Relaxed structures: Pnnm OsAs2(010) on P3221 SiO2(10-10)

5 cells of OsAs2(010) on 3 of SiO2(10-10), with [100] along [0001]; the film is strained by −0.5% and −3.4% in the plane and +0.6% along its normal. The learned potential PET-MAD placed the film on the substrate, for up to three pairs of terminations. DFT then relaxed up to 6 Å on each side of the interface, with the rest of the substrate held and the rest of the film rigid, and the same atoms of each slab alone.

The interface (80 As, 90 O, 40 Os and 45 Si atoms), relaxed in r2SCAN+rVV10:
255
Lattice="0 5.3827 0 -14.622 0 0 0 0 60.48" pbc="T T F"
O -13.638 3.945 7.529
O -8.764 3.945 7.529
O -3.89 3.945 7.529
O -11.87 0.761 7.767
O -6.996 0.761 7.767
O -2.122 0.761 7.767
Si -13.154 5.165 8.318
Si -8.28 5.165 8.318
Si -3.406 5.165 8.318
Si -10.784 1.584 8.536
Si -5.91 1.584 8.536
Si -1.036 1.584 8.536
O -14.216 1.032 8.624
O -9.342 1.032 8.624
O -4.468 1.032 8.624
O -11.064 2.802 9.48
O -6.19 2.802 9.48
O -1.316 2.802 9.48
O -12.652 4.863 9.882
O -7.778 4.863 9.882
O -2.904 4.863 9.882
Si -11.986 3.586 10.577
Si -7.112 3.586 10.577
Si -2.238 3.586 10.577
O -12.996 2.469 11.152
O -8.122 2.469 11.152
O -3.248 2.469 11.152
O -11.05 4.16 11.764
O -6.176 4.16 11.764
O -1.302 4.16 11.764
O -10.09 1.18 12.287
O -5.216 1.18 12.287
O -0.342 1.18 12.287
Si -13.493 1.802 12.532
Si -8.619 1.802 12.532
Si -3.745 1.802 12.532
Si -11.053 0 12.833
Si -6.179 0 12.833
Si -1.305 0 12.833
O -12.53 0.604 13.059
O -7.656 0.604 13.059
O -2.782 0.604 13.059
O -13.515 2.984 13.627
O -8.641 2.984 13.627
O -3.767 2.984 13.627
O -10.51 4.779 14.225
O -5.636 4.779 14.225
O -0.762 4.779 14.225
Si -14.449 3.588 14.793
Si -9.575 3.588 14.793
Si -4.701 3.588 14.793
O -10.51 2.398 15.361
O -5.636 2.398 15.361
O -0.762 2.398 15.361
O -13.515 4.193 15.959
O -8.641 4.193 15.959
O -3.767 4.193 15.959
O -12.53 1.19 16.528
O -7.656 1.19 16.528
O -2.782 1.19 16.528
Si -11.053 1.794 16.754
Si -6.179 1.794 16.754
Si -1.305 1.794 16.754
Si -13.49 0 17.054
Si -8.616 0 17.054
Si -3.742 0 17.054
O -10.093 0.604 17.28
O -5.219 0.604 17.28
O -0.345 0.604 17.28
O -11.078 2.984 17.848
O -6.204 2.984 17.848
O -1.33 2.984 17.848
O -12.947 4.779 18.446
O -8.073 4.779 18.446
O -3.199 4.779 18.446
Si -12.012 3.588 19.014
Si -7.138 3.588 19.014
Si -2.264 3.588 19.014
O -12.947 2.398 19.583
O -8.073 2.398 19.583
O -3.199 2.398 19.583
O -11.078 4.193 20.18
O -6.204 4.193 20.18
O -1.33 4.193 20.18
O -10.093 1.19 20.749
O -5.219 1.19 20.749
O -0.345 1.19 20.749
Si -13.49 1.794 20.975
Si -8.616 1.794 20.975
Si -3.742 1.794 20.975
Si -11.053 0 21.275
Si -6.179 0 21.275
Si -1.305 0 21.275
O -12.53 0.604 21.501
O -7.656 0.604 21.501
O -2.782 0.604 21.501
O -13.515 2.984 22.069
O -8.641 2.984 22.069
O -3.767 2.984 22.069
O -10.499 4.82 22.671
O -5.647 4.763 22.66
O -0.751 4.765 22.665
Si -9.512 3.668 23.21
Si -14.307 3.707 23.277
Si -4.569 3.728 23.278
O -10.414 2.482 23.818
O -3.509 4.591 24.132
O -0.451 2.591 24.166
O -8.443 4.317 24.213
O -13.248 4.502 24.199
O -5.359 2.714 24.27
O -7.36 1.2 25.067
O -12.308 1.398 25.232
O -2.444 1.335 25.279
Si -10.777 1.895 25.264
Si -8.407 0.014 25.4
Si -13.157 0.05 25.518
Si -3.452 0.09 25.483
Si -5.949 1.862 25.514
Si -0.932 1.857 25.52
O -9.876 0.618 25.625
O -0.023 0.571 25.901
O -4.909 0.677 25.865
O -10.485 3.081 26.321
O -2.974 4.489 26.654
O -12.498 4.572 26.7
O -8.025 4.604 26.73
O -0.897 2.904 26.771
O -6.217 2.75 26.863
Si -11.454 3.616 27.506
Si -2.152 3.505 27.624
Si -7.498 3.402 27.652
O -8.509 2.36 28.267
O -12.033 2.435 28.372
O -3 2.405 28.366
As -10.454 5.021 29.31
As -4.54 5.044 29.268
As -13.378 5.031 29.371
As -7.323 4.912 29.541
As -1.604 4.988 29.478
Os -8.854 1.35 30.189
Os -11.86 1.434 30.286
Os -3.068 1.415 30.289
Os -5.943 1.366 30.387
Os -0.135 1.377 30.379
As -10.361 3.207 31.019
As -13.315 3.236 31.098
As -4.515 3.248 31.057
As -1.609 3.193 31.125
As -7.446 3.138 31.159
As -8.928 0.494 32.435
As -11.827 0.519 32.475
As -3.071 0.521 32.489
As -5.989 0.523 32.565
As -0.134 0.528 32.554
Os -10.365 4.109 33.327
Os -13.29 4.115 33.373
Os -7.458 4.103 33.371
Os -4.517 4.117 33.365
Os -1.605 4.12 33.365
As -11.828 2.316 34.178
As -8.921 2.303 34.164
As -3.062 2.317 34.188
As -5.982 2.351 34.216
As -0.133 2.352 34.212
As -13.295 5.014 35.629
As -10.371 5.014 35.629
As -7.446 5.014 35.629
As -4.522 5.014 35.629
As -1.597 5.014 35.629
Os -11.833 1.427 36.468
Os -8.909 1.427 36.468
Os -5.984 1.427 36.468
Os -3.06 1.427 36.468
Os -0.136 1.427 36.468
As -13.296 3.221 37.309
As -10.371 3.221 37.309
As -7.447 3.221 37.309
As -4.522 3.221 37.309
As -1.598 3.221 37.309
As -11.833 0.531 38.746
As -8.908 0.531 38.746
As -5.984 0.531 38.746
As -3.059 0.531 38.746
As -0.135 0.531 38.746
Os -13.295 4.118 39.586
Os -10.37 4.118 39.586
Os -7.446 4.118 39.586
Os -4.522 4.118 39.586
Os -1.597 4.118 39.586
As -11.833 2.323 40.427
As -8.908 2.323 40.427
As -5.984 2.323 40.427
As -3.059 2.323 40.427
As -0.135 2.323 40.427
As -13.295 5.014 41.864
As -10.371 5.014 41.864
As -7.446 5.014 41.864
As -4.522 5.014 41.864
As -1.597 5.014 41.864
Os -11.833 1.427 42.704
Os -8.909 1.427 42.704
Os -5.984 1.427 42.704
Os -3.06 1.427 42.704
Os -0.136 1.427 42.704
As -13.296 3.221 43.544
As -10.371 3.221 43.544
As -7.447 3.221 43.544
As -4.522 3.221 43.544
As -1.598 3.221 43.544
As -11.833 0.531 44.982
As -8.908 0.531 44.982
As -5.984 0.531 44.982
As -3.059 0.531 44.982
As -0.135 0.531 44.982
Os -13.295 4.118 45.822
Os -10.37 4.118 45.822
Os -7.446 4.118 45.822
Os -4.522 4.118 45.822
Os -1.597 4.118 45.822
As -11.833 2.323 46.662
As -8.908 2.323 46.662
As -5.984 2.323 46.662
As -3.059 2.323 46.662
As -0.135 2.323 46.662
As -13.293 5.04 48.081
As -10.368 5.04 48.081
As -7.444 5.04 48.081
As -4.519 5.04 48.081
As -1.595 5.04 48.081
Os -11.831 1.419 48.926
Os -8.906 1.419 48.926
Os -5.982 1.419 48.926
Os -3.058 1.419 48.926
Os -0.133 1.419 48.926
As -13.292 3.224 49.749
As -10.368 3.224 49.749
As -7.443 3.224 49.749
As -4.519 3.224 49.749
As -1.594 3.224 49.749
As -11.829 0.5 51.233
As -8.905 0.5 51.233
As -5.981 0.5 51.233
As -3.056 0.5 51.233
As -0.132 0.5 51.233
Os -13.296 4.043 51.924
Os -10.371 4.043 51.924
Os -7.447 4.043 51.924
Os -4.523 4.043 51.924
Os -1.598 4.043 51.924
As -11.832 2.344 52.984
As -8.907 2.344 52.984
As -5.983 2.344 52.984
As -3.058 2.344 52.984
As -0.134 2.344 52.984

The strained slab of Pnnm OsAs2(010) alone (80 As and 40 Os atoms), relaxed in r2SCAN+rVV10:
120
Lattice="0 5.3827 0 -14.622 0 0 0 0 38.4" pbc="T T F"
As -14.39 5.192 7.35
As -11.466 5.192 7.35
As -8.542 5.192 7.35
As -5.617 5.192 7.35
As -2.693 5.192 7.35
Os -12.928 1.524 8.414
Os -10.004 1.524 8.414
Os -7.079 1.524 8.414
Os -4.155 1.524 8.414
Os -1.23 1.524 8.414
As -14.39 3.381 9.102
As -11.466 3.381 9.102
As -8.541 3.381 9.102
As -5.617 3.381 9.102
As -2.692 3.381 9.102
As -12.928 0.689 10.58
As -10.004 0.689 10.58
As -7.079 0.689 10.58
As -4.155 0.689 10.58
As -1.23 0.689 10.58
Os -14.39 4.285 11.41
Os -11.466 4.285 11.41
Os -8.541 4.285 11.41
Os -5.617 4.285 11.41
Os -2.693 4.285 11.41
As -12.928 2.51 12.25
As -10.004 2.51 12.25
As -7.079 2.51 12.25
As -4.155 2.51 12.25
As -1.23 2.51 12.25
As -14.389 5.186 13.682
As -11.464 5.186 13.682
As -8.54 5.186 13.682
As -5.616 5.186 13.682
As -2.691 5.186 13.682
Os -12.927 1.599 14.522
Os -10.003 1.599 14.522
Os -7.078 1.599 14.522
Os -4.154 1.599 14.522
Os -1.229 1.599 14.522
As -14.389 3.393 15.362
As -11.465 3.393 15.362
As -8.54 3.393 15.362
As -5.616 3.393 15.362
As -2.692 3.393 15.362
As -12.927 0.702 16.799
As -10.002 0.702 16.799
As -7.078 0.702 16.799
As -4.153 0.702 16.799
As -1.229 0.702 16.799
Os -14.389 4.29 17.64
Os -11.464 4.29 17.64
Os -8.54 4.29 17.64
Os -5.615 4.29 17.64
Os -2.691 4.29 17.64
As -12.926 2.495 18.48
As -10.002 2.495 18.48
As -7.078 2.495 18.48
As -4.153 2.495 18.48
As -1.229 2.495 18.48
As -14.389 5.186 19.918
As -11.464 5.186 19.918
As -8.54 5.186 19.918
As -5.616 5.186 19.918
As -2.691 5.186 19.918
Os -12.927 1.599 20.757
Os -10.003 1.599 20.757
Os -7.078 1.599 20.757
Os -4.154 1.599 20.757
Os -1.229 1.599 20.757
As -14.389 3.393 21.598
As -11.465 3.393 21.598
As -8.54 3.393 21.598
As -5.616 3.393 21.598
As -2.692 3.393 21.598
As -12.927 0.702 23.035
As -10.002 0.702 23.035
As -7.078 0.702 23.035
As -4.153 0.702 23.035
As -1.229 0.702 23.035
Os -14.389 4.29 23.875
Os -11.464 4.29 23.875
Os -8.54 4.29 23.875
Os -5.615 4.29 23.875
Os -2.691 4.29 23.875
As -12.926 2.495 24.716
As -10.002 2.495 24.716
As -7.078 2.495 24.716
As -4.153 2.495 24.716
As -1.229 2.495 24.716
As -14.387 5.211 26.134
As -11.462 5.211 26.134
As -8.538 5.211 26.134
As -5.613 5.211 26.134
As -2.689 5.211 26.134
Os -12.925 1.591 26.98
Os -10 1.591 26.98
Os -7.076 1.591 26.98
Os -4.151 1.591 26.98
Os -1.227 1.591 26.98
As -14.386 3.396 27.803
As -11.461 3.396 27.803
As -8.537 3.396 27.803
As -5.613 3.396 27.803
As -2.688 3.396 27.803
As -12.923 0.672 29.286
As -9.999 0.672 29.286
As -7.074 0.672 29.286
As -4.15 0.672 29.286
As -1.226 0.672 29.286
Os -14.39 4.215 29.977
Os -11.465 4.215 29.977
Os -8.541 4.215 29.977
Os -5.616 4.215 29.977
Os -2.692 4.215 29.977
As -12.925 2.516 31.037
As -10.001 2.516 31.037
As -7.077 2.516 31.037
As -4.152 2.516 31.037
As -1.228 2.516 31.037

The interface (80 As, 90 O, 40 Os and 45 Si atoms), relaxed in r2SCAN+rVV10:
255
Lattice="0 5.3827 0 -14.622 0 0 0 0 60.48" pbc="T T F"
O -10.149 4.505 7.166
O -5.275 4.505 7.166
O -0.401 4.505 7.166
Si -9.779 3.753 8.417
Si -4.905 3.753 8.417
Si -0.031 3.753 8.417
O -10.487 2.419 8.959
O -5.613 2.419 8.959
O -0.739 2.419 8.959
O -13.547 4.196 9.513
O -8.673 4.196 9.513
O -3.799 4.196 9.513
O -12.494 1.178 10.103
O -7.62 1.178 10.103
O -2.746 1.178 10.103
Si -11.027 1.794 10.349
Si -6.153 1.794 10.349
Si -1.279 1.794 10.349
Si -13.462 5.38 10.624
Si -8.588 5.38 10.624
Si -3.714 5.38 10.624
O -10.067 0.599 10.855
O -5.193 0.599 10.855
O -0.319 0.599 10.855
O -11.06 2.972 11.451
O -6.186 2.972 11.451
O -1.312 2.972 11.451
O -12.926 4.76 12.008
O -8.052 4.76 12.008
O -3.178 4.76 12.008
Si -12.003 3.579 12.611
Si -7.129 3.579 12.611
Si -2.255 3.579 12.611
O -12.946 2.396 13.175
O -8.072 2.396 13.175
O -3.198 2.396 13.175
O -11.078 4.193 13.776
O -6.204 4.193 13.776
O -1.33 4.193 13.776
O -10.093 1.19 14.344
O -5.219 1.19 14.344
O -0.345 1.19 14.344
Si -13.49 1.794 14.57
Si -8.616 1.794 14.57
Si -3.742 1.794 14.57
Si -11.053 0 14.87
Si -6.179 0 14.87
Si -1.305 0 14.87
O -12.53 0.604 15.096
O -7.656 0.604 15.096
O -2.782 0.604 15.096
O -13.515 2.984 15.664
O -8.641 2.984 15.664
O -3.767 2.984 15.664
O -10.51 4.779 16.262
O -5.636 4.779 16.262
O -0.762 4.779 16.262
Si -14.449 3.588 16.831
Si -9.575 3.588 16.831
Si -4.701 3.588 16.831
O -10.51 2.398 17.399
O -5.636 2.398 17.399
O -0.762 2.398 17.399
O -13.515 4.193 17.997
O -8.641 4.193 17.997
O -3.767 4.193 17.997
O -12.53 1.19 18.565
O -7.656 1.19 18.565
O -2.782 1.19 18.565
Si -11.053 1.794 18.791
Si -6.179 1.794 18.791
Si -1.305 1.794 18.791
Si -13.49 0 19.091
Si -8.616 0 19.091
Si -3.742 0 19.091
O -10.093 0.604 19.317
O -5.219 0.604 19.317
O -0.345 0.604 19.317
O -11.078 2.984 19.885
O -6.204 2.984 19.885
O -1.33 2.984 19.885
O -12.947 4.779 20.483
O -8.073 4.779 20.483
O -3.199 4.779 20.483
Si -12.012 3.588 21.052
Si -7.138 3.588 21.052
Si -2.264 3.588 21.052
O -12.947 2.398 21.62
O -8.073 2.398 21.62
O -3.199 2.398 21.62
O -11.078 4.193 22.218
O -6.204 4.193 22.218
O -1.33 4.193 22.218
O -10.093 1.19 22.786
O -5.219 1.19 22.786
O -0.345 1.19 22.786
Si -13.49 1.794 23.012
Si -8.616 1.794 23.012
Si -3.742 1.794 23.012
Si -6.169 0.003 23.308
Si -1.291 0.007 23.3
Si -11.038 5.379 23.313
O -12.522 0.599 23.533
O -7.65 0.598 23.521
O -2.771 0.602 23.532
O -13.505 2.938 24.163
O -8.713 2.902 24.164
O -3.851 2.9 24.192
O -0.609 4.88 24.649
O -10.446 4.772 24.677
O -5.561 4.843 24.692
Si -9.641 3.528 25.322
Si -14.328 3.724 25.304
Si -4.695 3.649 25.351
O -10.736 2.548 25.995
O -0.782 2.806 26.04
O -5.765 2.754 26.149
O -13.262 4.314 26.408
O -3.58 4.268 26.38
O -8.552 3.94 26.463
O -7.66 1.008 26.809
O -2.817 1.457 26.892
O -10.213 0.316 27.197
O -0.472 0.533 27.162
Si -3.653 0.166 27.348
Si -6.326 1.797 27.329
Si -1.3 1.927 27.268
O -5.178 0.631 27.416
Si -10.966 1.747 27.391
Si -8.673 5.269 27.354
Si -13.596 0.074 27.503
O -12.578 1.341 27.478
O -10.395 2.457 28.696
O -6.617 2.451 28.746
O -1.166 2.598 28.705
As -2.802 5.166 29.638
As -8.517 5.144 29.737
As -11.503 5.016 29.77
As -5.599 4.973 29.823
As -14.289 5.106 29.787
Os -1.234 1.503 30.549
Os -10.064 1.468 30.619
Os -7.022 1.466 30.647
Os -12.918 1.478 30.771
Os -4.183 1.473 30.758
As -8.542 3.24 31.386
As -14.393 3.254 31.439
As -2.711 3.269 31.392
As -11.453 3.301 31.48
As -5.63 3.286 31.529
As -9.999 0.594 32.825
As -7.096 0.593 32.845
As -1.242 0.599 32.788
As -12.923 0.617 32.927
As -4.177 0.61 32.914
Os -14.412 4.209 33.688
Os -11.464 4.196 33.735
Os -8.55 4.191 33.682
Os -2.689 4.214 33.673
Os -5.628 4.185 33.758
As -10.003 2.392 34.531
As -7.097 2.393 34.542
As -1.241 2.396 34.512
As -12.935 2.441 34.569
As -4.157 2.434 34.566
As -14.397 5.095 35.981
As -11.473 5.095 35.981
As -8.549 5.095 35.981
As -5.624 5.095 35.981
As -2.7 5.095 35.981
Os -12.935 1.508 36.82
Os -10.011 1.508 36.82
Os -7.087 1.508 36.82
Os -4.162 1.508 36.82
Os -1.238 1.508 36.82
As -14.398 3.302 37.661
As -11.473 3.302 37.661
As -8.549 3.302 37.661
As -5.625 3.302 37.661
As -2.7 3.302 37.661
As -12.935 0.612 39.098
As -10.011 0.612 39.098
As -7.086 0.612 39.098
As -4.162 0.612 39.098
As -1.237 0.612 39.098
Os -14.397 4.199 39.938
Os -11.473 4.199 39.938
Os -8.548 4.199 39.938
Os -5.624 4.199 39.938
Os -2.7 4.199 39.938
As -12.935 2.404 40.779
As -10.011 2.404 40.779
As -7.086 2.404 40.779
As -4.162 2.404 40.779
As -1.237 2.404 40.779
As -14.397 5.095 42.217
As -11.473 5.095 42.217
As -8.549 5.095 42.217
As -5.624 5.095 42.217
As -2.7 5.095 42.217
Os -12.935 1.508 43.056
Os -10.011 1.508 43.056
Os -7.087 1.508 43.056
Os -4.162 1.508 43.056
Os -1.238 1.508 43.056
As -14.398 3.302 43.897
As -11.473 3.302 43.897
As -8.549 3.302 43.897
As -5.625 3.302 43.897
As -2.7 3.302 43.897
As -12.935 0.612 45.334
As -10.011 0.612 45.334
As -7.086 0.612 45.334
As -4.162 0.612 45.334
As -1.237 0.612 45.334
Os -14.397 4.199 46.174
Os -11.473 4.199 46.174
Os -8.548 4.199 46.174
Os -5.624 4.199 46.174
Os -2.7 4.199 46.174
As -12.935 2.404 47.014
As -10.011 2.404 47.014
As -7.086 2.404 47.014
As -4.162 2.404 47.014
As -1.237 2.404 47.014
As -14.395 5.121 48.433
As -11.471 5.121 48.433
As -8.546 5.121 48.433
As -5.622 5.121 48.433
As -2.697 5.121 48.433
Os -12.933 1.5 49.278
Os -10.009 1.5 49.278
Os -7.084 1.5 49.278
Os -4.16 1.5 49.278
Os -1.236 1.5 49.278
As -14.394 3.305 50.101
As -11.47 3.305 50.101
As -8.546 3.305 50.101
As -5.621 3.305 50.101
As -2.697 3.305 50.101
As -12.932 0.582 51.585
As -10.007 0.582 51.585
As -7.083 0.582 51.585
As -4.158 0.582 51.585
As -1.234 0.582 51.585
Os -14.398 4.124 52.276
Os -11.474 4.124 52.276
Os -8.549 4.124 52.276
Os -5.625 4.124 52.276
Os -2.7 4.124 52.276
As -12.934 2.425 53.336
As -10.009 2.425 53.336
As -7.085 2.425 53.336
As -4.161 2.425 53.336
As -1.236 2.425 53.336
